Relaxed surfaces of In2ZnSnN4 (Pmn21)

Miller indices refer to the conventional cell with roughly a = 6.9 Å, b = 6.0 Å, c = 5.6 Å. A slab's termination, or an adsorbate's site, needn't be the most stable one. Unless it was free, the lattice is the bulk crystal's, which may come from another functional.

A (110) slab (12 In, 24 N, 6 Sn and 6 Zn atoms), relaxed in r2SCAN+rVV10:
48
Lattice="5.5825 0 0 0 9.1282 0 0 0 27.1268" pbc="T T F"
N 0.798 1.997 7.145
Zn 2.664 1.757 7.477
N 3.424 9.097 7.576
In 5.472 0.216 7.677
N 0.645 5.187 8.301
In 2.704 5.146 8.488
N 3.545 3.222 8.567
Sn 0.043 3.254 8.55
Sn 2.799 8.469 9.412
N 0.735 8.499 9.46
In 0.014 6.528 9.817
N 3.443 6.549 9.873
N 0.629 2.563 10.478
In 2.798 2.565 10.542
N 3.548 0.596 10.889
Zn 0.013 0.652 10.923
N 0.758 5.91 11.743
Zn 2.794 5.873 11.737
In 0.017 3.918 12.03
N 3.428 3.944 12.075
N 0.633 9.097 12.766
In 2.8 9.12 12.8
N 3.52 7.134 13.159
Sn 0.006 7.162 13.181
Sn 2.798 3.284 13.945
N 0.729 3.312 13.968
In 0.008 1.326 14.327
N 3.424 1.348 14.361
N 0.636 6.502 15.052
In 2.808 6.528 15.097
N 3.549 4.536 15.384
Zn 0.003 4.573 15.39
N 0.756 0.721 16.238
Zn 2.804 0.666 16.204
In 0.007 7.881 16.585
N 3.42 7.883 16.649
N 0.652 3.897 17.254
In 2.806 3.918 17.31
N 3.526 1.947 17.667
Sn 0.008 1.977 17.715
In 5.495 5.3 18.639
N 0.753 7.224 18.56
Sn 2.834 7.191 18.576
N 3.436 5.259 18.826
In 2.681 1.102 19.45
N 0.633 1.349 19.551
Zn 5.455 8.688 19.649
N 3.589 8.449 19.982

A (010) slab (8 In, 16 N, 4 Sn and 4 Zn atoms), relaxed in r2SCAN+rVV10:
32
Lattice="5.5825 0 0 0 6.8942 0 0 0 24.2821" pbc="T T F"
N 3.397 1.751 7.202
N 3.397 5.143 7.202
In 5.432 1.735 7.418
In 5.432 5.16 7.418
Sn 2.822 0 8.071
Zn 2.814 3.447 8.068
N 0.758 0 8.197
N 0.786 3.447 8.227
N 3.553 0 10.058
N 3.542 3.447 10.09
Zn 0.003 0 10.182
Sn 0.018 3.447 10.185
N 0.659 1.71 11.098
In 2.828 1.711 11.094
N 0.659 5.185 11.098
In 2.828 5.184 11.094
In 0.037 1.737 13.188
N 3.45 1.737 13.184
In 0.037 5.158 13.188
N 3.45 5.157 13.184
Sn 2.809 0 14.097
Zn 2.794 3.447 14.1
N 0.751 0 14.192
N 0.762 3.447 14.224
N 3.577 0 16.055
N 3.549 3.447 16.085
Zn 0.023 0 16.214
Sn 0.031 3.447 16.211
In 2.64 1.713 16.864
In 2.64 5.182 16.864
N 0.606 1.696 17.08
N 0.606 5.198 17.08

A (230) slab (24 In, 48 N, 12 Sn and 12 Zn atoms), relaxed in r2SCAN+rVV10:
96
Lattice="5.5825 0 0 0 23.8945 0 0 0 26.4051" pbc="T T F"
N 0.806 2.483 7.101
N 3.432 0.412 7.183
In 5.471 0.643 7.315
Zn 2.665 2.171 7.403
N 3.548 3.445 8.716
Sn 0.045 3.478 8.701
N 0.643 5.428 8.789
N 3.415 9.526 8.831
Sn 2.828 23.249 8.824
N 0.8 11.596 8.895
N 0.76 23.35 8.885
In 2.701 5.348 8.97
In 5.462 9.746 8.999
N 3.415 21.312 9.013
Zn 2.668 11.295 9.165
In 5.452 21.476 9.167
N 3.551 0.411 10.521
N 0.638 2.433 10.462
In 2.809 2.404 10.52
In 0.011 6.501 10.507
N 0.726 8.514 10.544
Sn 2.793 8.502 10.482
Sn 0.042 12.533 10.529
N 3.543 12.5 10.534
Zn 0.015 0.487 10.591
N 3.437 6.523 10.559
Zn 2.819 20.322 10.628
N 0.644 14.477 10.695
N 3.394 18.397 10.727
N 0.785 20.402 10.755
In 2.706 14.399 10.87
In 5.438 18.514 10.926
In 0.038 3.497 12.235
Zn 2.786 5.48 12.233
N 3.545 9.436 12.178
Zn 0.006 9.483 12.218
N 3.441 3.521 12.272
N 0.753 5.523 12.269
N 0.628 11.447 12.272
In 2.806 11.439 12.339
N 0.655 23.373 12.293
In 2.833 23.365 12.303
Sn 2.801 17.472 12.436
N 3.537 21.346 12.374
Sn 0.02 21.408 12.439
In 0.008 15.446 12.473
N 3.437 15.486 12.519
N 0.738 17.456 12.523
N 3.53 6.451 13.882
N 0.646 8.42 13.886
In 2.8 8.461 13.932
Sn 2.811 2.499 13.966
N 0.746 2.561 14.031
Sn 0.01 6.435 13.969
In 0.041 0.541 14.102
N 3.446 0.534 14.112
In 0.014 12.468 14.066
N 3.419 12.46 14.133
N 3.544 18.383 14.136
N 0.65 20.385 14.133
Zn 2.798 14.423 14.187
N 0.754 14.471 14.227
Zn 5.577 18.426 14.173
In 2.829 20.409 14.17
In 2.646 5.393 15.479
In 5.497 9.507 15.535
N 3.576 3.505 15.651
N 0.603 5.509 15.678
N 3.435 9.43 15.71
Zn 0.028 3.584 15.778
N 0.646 17.383 15.846
Zn 2.806 23.42 15.814
N 0.752 11.407 15.871
Sn 2.833 11.373 15.876
Sn 0.002 15.405 15.923
N 3.517 15.393 15.861
In 2.802 17.406 15.898
In 0.018 21.503 15.886
N 3.429 21.473 15.943
N 0.759 23.495 15.884
In 2.661 2.431 17.238
Zn 5.459 12.611 17.24
N 0.624 2.595 17.392
In 2.671 14.16 17.406
In 5.492 18.559 17.435
N 3.551 0.556 17.52
N 3.591 12.31 17.51
Sn 0.037 0.657 17.581
N 0.624 14.381 17.574
N 3.434 18.479 17.616
Sn 2.836 20.429 17.705
N 0.756 20.462 17.689
Zn 5.456 21.736 19.002
In 2.679 23.264 19.09
N 0.64 23.495 19.223
N 3.597 21.423 19.304

A (210) slab (16 In, 32 N, 8 Sn and 8 Zn atoms), relaxed in r2SCAN+rVV10:
64
Lattice="5.5825 0 0 0 13.8095 0 0 0 24.3569" pbc="T T F"
N 0.693 2.654 7.247
N 0.616 5.967 7.205
N 0.795 9.535 7.187
N 0.624 12.879 7.233
In 2.639 6.046 7.376
In 2.671 12.905 7.426
Sn 2.643 2.619 7.46
Zn 2.649 9.478 7.583
In 0.015 0.872 8.134
Zn 0.03 4.342 8.087
N 3.588 4.278 8.149
In 0.042 7.784 8.065
Sn 0.04 11.131 8.128
N 3.452 0.897 8.215
N 3.548 11.156 8.168
N 3.472 7.806 8.251
N 0.751 0.903 10.197
N 0.647 4.254 10.163
In 2.803 4.317 10.228
N 0.738 7.834 10.197
Sn 2.797 7.787 10.242
N 0.634 11.165 10.168
In 2.792 11.189 10.238
Zn 2.777 0.865 10.263
N 3.524 2.528 11.148
In 0.037 6.067 11.147
Zn 0.032 9.476 11.148
Sn 0.016 2.56 11.154
N 3.454 6.087 11.222
N 3.569 9.444 11.177
In 0.017 12.952 11.163
N 3.429 13.002 11.208
N 0.638 2.529 13.149
N 0.663 9.443 13.135
In 2.808 2.578 13.194
N 0.777 6.086 13.18
Zn 2.823 6.055 13.209
In 2.828 9.463 13.21
N 0.733 13.002 13.209
Sn 2.807 12.97 13.203
Zn 5.568 0.856 14.094
In 0.001 4.341 14.119
Sn 0.006 7.743 14.115
In 0.012 11.213 14.129
N 3.542 0.818 14.16
N 3.425 4.366 14.189
N 3.53 7.696 14.16
N 3.438 11.277 14.194
N 0.66 0.824 16.142
N 0.681 7.724 16.106
In 2.806 0.849 16.223
N 0.757 4.374 16.189
Sn 2.831 4.399 16.229
N 0.797 11.253 16.208
In 2.833 7.746 16.292
Zn 2.821 11.188 16.27
Zn 5.441 6.052 16.774
In 5.462 2.625 16.931
Sn 5.434 12.911 16.897
In 5.43 9.485 16.981
N 3.416 2.652 17.124
N 3.484 12.877 17.11
N 3.586 5.995 17.17
N 3.408 9.563 17.152
